Relaxed point defects in IrAlI2Br4 (P-1)

Each is one defect in a periodic cell, named by the atoms that it adds and removes. Nearby atoms may have rearranged, and its site needn't be the most stable one. Unless it was free, the lattice is the bulk crystal's, which may come from another functional.

Be in place of one Al atom (Al5BeBr24I12Ir6, charge -1), loosely relaxed in r2SCAN+rVV10:
48
Lattice="10.043 -0.0605 -6.5531 10.2042 -0.349 6.4904 5.434 -12.0968 -0.2568" pbc="T T T"
Br 11.256 -6.039 -5.486
I 14.948 -11.733 -5.165
Br 11.48 -9.74 -4.584
Br 15.115 -8.173 -3.856
Br 13.98 -4.528 -2.938
Br 7.235 -4.291 -2.94
Br 17.509 -2.669 -2.305
Br 10.788 -2.529 -2.29
I 14.029 -0.641 -1.725
I 7.272 -0.501 -1.709
Al 18.919 -4.495 -1.649
Al 12.171 -4.377 -1.61
Al 5.442 -4.25 -1.567
I 22.864 -11.132 -1.452
I 16.121 -11.002 -1.476
I 9.352 -10.857 -1.41
Br 17.715 -6.358 -1.31
Br 10.897 -6.198 -1.273
Br 19.699 -9.255 -0.834
Br 12.96 -9.112 -0.819
Br 6.201 -8.995 -0.701
Ir 18.538 -1.28 -0.365
Ir 11.793 -1.141 -0.359
Ir 5.046 -1.007 -0.321
Ir 20.648 -11.473 -0.011
Ir 13.914 -11.336 -0.008
Ir 7.149 -11.184 0.046
Br 19.499 -3.487 0.451
Br 12.745 -3.36 0.48
Br 5.994 -3.229 0.515
Br 14.72 -6.258 1.017
Br 7.713 -6.237 1.072
I 16.32 -1.626 1.081
I 9.579 -1.491 1.08
I 2.847 -1.352 1.142
Al 20.256 -8.271 1.275
Al 13.514 -8.14 1.29
I 18.413 -11.982 1.36
I 11.683 -11.829 1.379
Be 6.708 -8.051 1.37
Br 14.942 -9.962 1.923
Br 8.149 -9.812 1.916
Br 18.461 -8.204 2.632
Br 11.709 -8.076 2.633
Br 10.682 -4.515 3.562
Br 14.228 -2.748 4.263
I 10.722 -0.721 4.815
Br 14.393 -6.448 5.124

Be in place of one Al atom (Al5BeBr24I12Ir6, charge +1), relaxed in r2SCAN+rVV10:
48
Lattice="10.043 -0.0605 -6.5531 10.2042 -0.349 6.4904 5.434 -12.0968 -0.2568" pbc="T T T"
Br 11.217 -5.988 -5.575
I 15.027 -11.654 -5.166
Br 11.42 -9.685 -4.648
Br 14.981 -8.515 -4.17
Br 7.25 -4.259 -2.984
Br 13.964 -4.645 -2.89
Br 10.811 -2.561 -2.27
Br 17.581 -2.617 -2.207
I 14.039 -0.692 -1.735
I 7.295 -0.556 -1.706
Al 5.443 -4.294 -1.633
I 22.84 -11.096 -1.522
I 16.115 -11.019 -1.491
Al 18.977 -4.487 -1.53
Al 12.167 -4.449 -1.545
I 9.397 -10.911 -1.424
Br 10.829 -6.214 -1.152
Br 17.714 -6.284 -1.08
Br 12.95 -9.152 -0.865
Br 19.662 -9.241 -0.926
Br 6.434 -8.962 -0.786
Ir 11.804 -1.148 -0.368
Ir 18.575 -1.164 -0.319
Ir 5.073 -1.065 -0.335
Ir 20.635 -11.426 -0.067
Ir 13.922 -11.356 -0.024
Ir 7.194 -11.191 0.044
Br 19.535 -3.37 0.539
Br 5.981 -3.288 0.488
Br 12.747 -3.338 0.51
Br 14.622 -6.239 0.971
I 9.611 -1.489 1.101
I 16.35 -1.534 1.095
I 2.87 -1.386 1.12
Al 20.183 -8.197 1.176
I 18.424 -11.937 1.322
Be 6.789 -8.188 1.319
Al 13.458 -8.139 1.253
I 11.712 -11.887 1.363
Br 7.527 -6.262 1.462
Br 14.932 -9.948 1.877
Br 8.219 -9.847 1.926
Br 18.406 -8.191 2.554
Br 11.665 -8.148 2.615
Br 10.705 -4.542 3.647
Br 14.232 -2.774 4.241
I 10.741 -0.671 4.804
Br 14.456 -6.531 5.071

Be in place of one Al atom (Al5BeBr24I12Ir6, atomic moments summing to 0.8 μB), loosely relaxed in r2SCAN+rVV10:
48
Lattice="10.043 -0.0605 -6.5531 10.2042 -0.349 6.4904 5.434 -12.0968 -0.2568" pbc="T T T"
Br 11.229 -5.995 -5.583
I 15.008 -11.67 -5.168
Br 11.425 -9.685 -4.64
Br 14.993 -8.487 -4.14
Br 7.237 -4.272 -2.991
Br 13.962 -4.65 -2.885
Br 10.81 -2.568 -2.271
Br 17.561 -2.646 -2.221
I 14.042 -0.679 -1.75
I 7.299 -0.547 -1.721
Al 5.435 -4.27 -1.634
I 22.853 -11.095 -1.492
I 16.122 -11.033 -1.465
Al 18.963 -4.489 -1.536
Al 12.167 -4.436 -1.541
I 9.387 -10.902 -1.415
Br 10.836 -6.208 -1.15
Br 17.714 -6.299 -1.084
Br 19.664 -9.247 -0.916
Br 12.943 -9.143 -0.856
Br 6.411 -8.945 -0.767
Ir 11.818 -1.16 -0.363
Ir 18.581 -1.192 -0.338
Ir 5.071 -1.056 -0.349
Ir 20.631 -11.441 -0.059
Ir 13.906 -11.352 -0.02
Ir 7.178 -11.188 0.043
Br 12.763 -3.353 0.513
Br 19.531 -3.395 0.53
Br 5.987 -3.282 0.479
Br 14.642 -6.257 0.974
I 9.606 -1.485 1.079
I 16.358 -1.541 1.093
I 2.874 -1.374 1.119
Al 20.199 -8.209 1.174
I 18.409 -11.935 1.328
Be 6.787 -8.169 1.332
Al 13.471 -8.155 1.258
I 11.691 -11.89 1.366
Br 7.566 -6.258 1.448
Br 14.939 -9.954 1.885
Br 8.211 -9.831 1.923
Br 18.421 -8.165 2.547
Br 11.681 -8.128 2.622
Br 10.695 -4.563 3.648
Br 14.223 -2.77 4.228
I 10.746 -0.668 4.787
Br 14.435 -6.503 5.06
